Relaxed structures: ZrNi2Ge3

In ZrNi2Ge3, every Ni atom was replaced by Co, Pd or Pt. Each began in the structure of ZrNi2Ge3, and the atoms and the lattice relaxed within its symmetry.

ZrNi2Ge3 (I4/mmm), relaxed in PBEsol (VASP):
{"group": "I4/mmm", "cell": {"a": 3.896, "c": 23.863}, "sites": [["Ge", "4e", 0, 0, 0.3042], ["Ge", "8g", 0, 0.5, 0.0519], ["Ni", "4d", 0, 0.5, 0.25], ["Ni", "4e", 0, 0, 0.3986], ["Zr", "4e", 0, 0, 0.1531]]}

ZrCo2Ge3 (I4/mmm), relaxed in PBEsol (VASP):
{"group": "I4/mmm", "cell": {"a": 3.891, "c": 23.691}, "sites": [["Co", "4d", 0, 0.5, 0.25], ["Co", "4e", 0, 0, 0.3992], ["Ge", "4e", 0, 0, 0.305], ["Ge", "8g", 0, 0.5, 0.0529], ["Zr", "4e", 0, 0, 0.1561]]}

ZrPd2Ge3 (I4/mmm), unstable to distortion according to a learned potential, relaxed in PBEsol (VASP):
{"group": "I4/mmm", "cell": {"a": 4.042, "c": 25.401}, "sites": [["Ge", "4e", 0, 0, 0.3063], ["Ge", "8g", 0, 0.5, 0.0486], ["Pd", "4d", 0, 0.5, 0.25], ["Pd", "4e", 0, 0, 0.399], ["Zr", "4e", 0, 0, 0.1523]]}

ZrPt2Ge3 (I4/mmm), unstable to distortion according to a learned potential, relaxed in PBEsol (VASP):
{"group": "I4/mmm", "cell": {"a": 4.092, "c": 25.25}, "sites": [["Ge", "4e", 0, 0, 0.3059], ["Ge", "8g", 0, 0.5, 0.0487], ["Pt", "4d", 0, 0.5, 0.25], ["Pt", "4e", 0, 0, 0.399], ["Zr", "4e", 0, 0, 0.1522]]}

ZrPd2Ge3 (I4/mmm), held on the lattice of ZrNi2Ge3, relaxed in r2SCAN (VASP):
{"group": "I4/mmm", "cell": {"a": 3.917, "c": 23.895}, "sites": [["Ge", "4e", 0, 0, 0.3065], ["Ge", "8g", 0, 0.5, 0.0481], ["Pd", "4d", 0, 0.5, 0.25], ["Pd", "4e", 0, 0, 0.4002], ["Zr", "4e", 0, 0, 0.149]]}

ZrPd2Ge3 (I4/mmm), held on the lattice of ZrNi2Ge3, relaxed in PBEsol (VASP):
{"group": "I4/mmm", "cell": {"a": 3.896, "c": 23.863}, "sites": [["Ge", "4e", 0, 0, 0.3065], ["Ge", "8g", 0, 0.5, 0.0481], ["Pd", "4d", 0, 0.5, 0.25], ["Pd", "4e", 0, 0, 0.3999], ["Zr", "4e", 0, 0, 0.149]]}
